Relaxed surfaces of GaCu5Te4 (I-42m)

Miller indices refer to the conventional cell with roughly a = 6.1 Å, c = 12.3 Å. A slab's termination, or an adsorbate's site, needn't be the most stable one. Unless it was free, the lattice is the bulk crystal's, which may come from another functional.

A (114) slab (25 Cu, 5 Ga and 20 Te atoms), relaxed in r2SCAN+rVV10 with the first 16 atoms held:
50
Lattice="8.3364 0 0 4.1682 10.5057 0 0 0 27.0507" pbc="T T F"
Cu 4.168 5.753 12.203
Cu 4.168 0.583 12.311
Ga 8.336 0.583 12.311
Te 4.168 3.151 12.347
Te 8.336 3.259 12.263
Cu 8.336 5.919 12.419
Cu 2.084 4.182 13.579
Cu 6.252 4.182 13.579
Te 6.184 6.813 13.585
Te 10.489 6.813 13.585
Cu 8.336 2.446 14.74
Cu 4.168 7.781 14.848
Ga 8.336 7.781 14.848
Te 8.336 10.457 14.8
Te 4.168 10.349 14.883
Cu 4.168 2.611 14.955
Ga 8.336 7.056 7.008
Te 4.168 10.021 7.095
Te 8.336 9.966 7.093
Te 2.134 3.152 8.34
Te 6.202 3.152 8.34
Cu 2.102 0.219 8.525
Cu 6.234 0.219 8.525
Cu 4.168 1.604 8.511
Cu 8.336 1.647 8.462
Cu 8.336 8.943 9.399
Cu 4.168 9.737 9.598
Cu 8.336 3.766 9.706
Ga 4.168 4.086 9.813
Te 8.336 6.4 9.83
Te 4.168 6.756 9.779
Cu 6.306 7.443 11.073
Cu 10.367 7.443 11.073
Te 6.336 10.066 11.091
Te 10.337 10.066 11.091
Cu 8.336 4.941 14.893
Cu 2.025 0.94 16.018
Cu 6.312 0.94 16.018
Te 2.017 3.543 16.127
Te 6.32 3.543 16.127
Cu 4.168 1.106 17.231
Te 4.168 6.936 17.272
Te 8.336 6.875 17.356
Cu 4.168 9.637 17.651
Cu 6.229 8.267 17.8
Cu 10.443 8.267 17.8
Ga 4.168 3.968 18.074
Cu 8.336 9.325 18.301
Te 2.09 0.236 18.65
Te 6.246 0.236 18.65
